Relaxed structures: P63/mmc Tb(10-10) on I4/mmm Ba2SnO4(001)

5 cells of Tb(10-10) on 6 of Ba2SnO4(001), with [2-423] along [2-10]; the film is strained by +1.9% and −1.3% in the plane and −0.3% along its normal. The learned potential PET-MAD placed the film on the substrate, for up to three pairs of terminations. DFT then relaxed up to 6 Å on each side of the interface, with the rest of the substrate held and the rest of the film rigid, and the same atoms of each slab alone.

The interface (Ba36O72Sn18Tb40), relaxed in r2SCAN+rVV10:
166
Lattice="4.1438 8.2876 0 -8.2876 8.2876 0 0 0 44.8" pbc="T T F"
O -0.004 0.003 7.173
O -4.148 4.147 7.173
O -0.004 4.147 7.173
O -4.148 8.291 7.173
O -0.004 8.291 7.173
O -4.148 12.435 7.173
Ba -2.071 2.072 7.271
Ba -6.215 6.216 7.271
Ba -2.071 6.216 7.271
Ba 2.072 6.216 7.271
Ba -6.215 10.36 7.271
Ba -2.071 10.36 7.271
O -0.002 2.074 9.216
O -2.075 4.144 9.215
Sn -0.004 4.145 9.213
O 2.069 4.144 9.215
O -4.146 6.217 9.216
O -0.002 6.217 9.216
O -6.219 8.288 9.215
Sn -4.147 8.289 9.213
O -2.075 8.288 9.215
Sn -0.004 8.289 9.213
O 2.069 8.288 9.215
Sn 4.14 8.289 9.213
O -4.146 10.361 9.216
O -0.002 10.361 9.216
Sn -4.147 12.432 9.213
O -2.075 12.432 9.215
Sn -0.004 12.433 9.213
O -4.146 14.505 9.216
Ba -2.076 6.215 11.158
Ba 2.067 6.215 11.158
Ba -6.22 10.359 11.158
Ba -2.076 10.359 11.158
Ba 2.068 10.359 11.158
Ba -2.076 14.503 11.158
O -0.001 0.005 11.282
O -4.145 4.149 11.282
O -0.001 4.149 11.282
O -4.145 8.293 11.282
O -0.001 8.293 11.282
O -4.145 12.436 11.282
O -2.072 2.072 13.778
O -6.216 6.216 13.778
O -2.072 6.216 13.778
O 2.072 6.216 13.778
O -6.216 10.36 13.778
O -2.072 10.36 13.778
Ba 0 0 13.903
Ba -4.144 4.144 13.903
Ba 0 4.144 13.903
Ba -4.144 8.288 13.903
Ba 0 8.288 13.903
Ba -4.144 12.431 13.903
Sn -2.072 2.072 15.849
O 0 2.072 15.849
O -2.072 4.144 15.849
O 2.072 4.144 15.849
Sn -6.216 6.216 15.849
O -4.144 6.216 15.849
Sn -2.072 6.216 15.849
O 0 6.216 15.849
Sn 2.072 6.216 15.849
O -6.216 8.288 15.849
O -2.072 8.288 15.849
O 2.072 8.288 15.849
Sn -6.216 10.36 15.849
O -4.144 10.36 15.849
Sn -2.072 10.36 15.849
O 0 10.36 15.849
O -2.072 12.431 15.849
O -4.144 14.503 15.849
Ba 0 0 17.795
Ba -4.144 4.144 17.795
Ba 0 4.144 17.795
Ba -4.144 8.288 17.795
Ba 0 8.288 17.795
Ba -4.144 12.431 17.795
O -2.072 2.072 17.92
O -6.216 6.216 17.92
O -2.072 6.216 17.92
O 2.072 6.216 17.92
O -6.216 10.36 17.92
O -2.072 10.36 17.92
O 0.006 4.152 20.44
O -4.135 8.274 20.43
O 4.13 8.288 20.44
O -4.166 12.43 20.42
O 0.008 12.416 20.423
Ba -6.21 6.214 20.544
Ba -2.07 6.212 20.544
O 0.014 8.274 20.45
Ba -2.066 10.341 20.539
Ba -6.223 10.365 20.547
Ba 2.066 6.215 20.564
Ba 2.073 10.348 20.558
O -0.006 2.075 22.542
O -2.081 4.14 22.536
Sn -0.012 4.149 22.521
Sn -8.278 8.284 22.517
O -6.207 8.293 22.53
Sn -4.15 8.289 22.513
Sn 0.007 8.265 22.538
O -4.144 10.356 22.523
Sn -4.142 12.431 22.49
O -2.068 12.412 22.497
Sn 0.002 12.411 22.5
O -4.136 14.498 22.544
O 2.068 4.158 22.574
O -4.139 6.208 22.55
O -0.011 6.211 22.568
O -2.074 8.273 22.551
O 2.076 8.264 22.602
O 0.009 10.336 22.553
Ba -6.198 6.199 24.423
Ba -2.125 6.219 24.423
Ba -2.051 10.318 24.392
Ba -6.227 10.422 24.435
Ba 2.111 6.225 24.548
Ba 2.079 10.291 24.492
O -8.211 8.299 24.645
O -4.088 12.381 24.622
O -0.081 4.183 24.664
O -0.023 12.396 24.665
O -4.114 8.303 24.75
O -0.068 8.259 24.766
Tb -0.33 4.332 26.821
Tb -7.893 8.389 26.828
Tb -3.921 12.185 26.771
Tb -0.074 12.293 26.849
Tb -4.077 8.319 26.962
Tb -0.219 8.261 26.987
Tb 2.413 6.192 28.311
Tb 2.2 10.004 28.488
Tb -6.527 10.99 28.509
Tb -2.148 14.328 28.536
Tb -2.067 10.76 29.605
Tb -3.161 4.443 30.179
Tb 0.103 5.904 30.186
Tb 3.8 7.76 30.522
Tb -5.496 8.898 30.48
Tb -5.023 12.464 31.149
Tb -0.112 2.685 31.313
Tb -2.622 7.567 31.319
Tb 0.689 9.215 31.25
Tb -1.819 13.967 31.557
Tb -1.335 5.026 33.397
Tb 1.98 6.683 33.397
Tb -7.137 8.341 33.397
Tb -3.822 9.998 33.397
Tb -0.507 11.656 33.397
Tb 1.561 3.367 34.442
Tb -4.241 6.682 34.442
Tb -0.926 8.34 34.442
Tb 2.389 9.997 34.442
Tb -3.412 13.312 34.442
Tb -3.003 4.189 36.426
Tb 0.312 5.846 36.426
Tb 3.627 7.504 36.426
Tb -5.49 9.161 36.426
Tb -2.175 10.819 36.426
Tb -0.102 2.533 37.487
Tb -2.588 7.506 37.487
Tb 0.727 9.163 37.487
Tb -5.074 12.478 37.487
Tb -1.76 14.136 37.487

The strained slab of P63/mmc Tb(10-10) alone (Tb40), relaxed in r2SCAN+rVV10:
40
Lattice="4.1438 8.2876 0 -8.2876 8.2876 0 0 0 24" pbc="T T F"
Tb -1.375 5.007 6.859
Tb 1.944 6.658 6.859
Tb -7.173 8.316 6.859
Tb -3.861 9.979 6.859
Tb -0.548 11.64 6.858
Tb 1.524 3.345 7.945
Tb -4.274 6.663 7.946
Tb -0.96 8.321 7.943
Tb 2.354 9.977 7.942
Tb -3.447 13.292 7.948
Tb -3.031 4.176 9.858
Tb 0.285 5.835 9.857
Tb 3.598 7.493 9.859
Tb -5.517 9.149 9.859
Tb -2.202 10.805 9.859
Tb -0.132 2.52 10.911
Tb -2.617 7.49 10.911
Tb 0.697 9.149 10.912
Tb -5.105 12.464 10.911
Tb -1.789 14.121 10.912
Tb -1.369 5.008 13.09
Tb 1.946 6.665 13.09
Tb -7.171 8.323 13.09
Tb -3.856 9.98 13.09
Tb -0.54 11.638 13.09
Tb 1.527 3.349 14.136
Tb -4.274 6.664 14.136
Tb -0.959 8.322 14.136
Tb 2.356 9.979 14.136
Tb -3.446 13.294 14.136
Tb -3.037 4.171 16.119
Tb 0.278 5.828 16.119
Tb 3.593 7.486 16.119
Tb -5.523 9.143 16.119
Tb -2.208 10.801 16.119
Tb -0.136 2.515 17.181
Tb -2.622 7.488 17.181
Tb 0.693 9.145 17.181
Tb -5.108 12.46 17.181
Tb -1.793 14.118 17.181
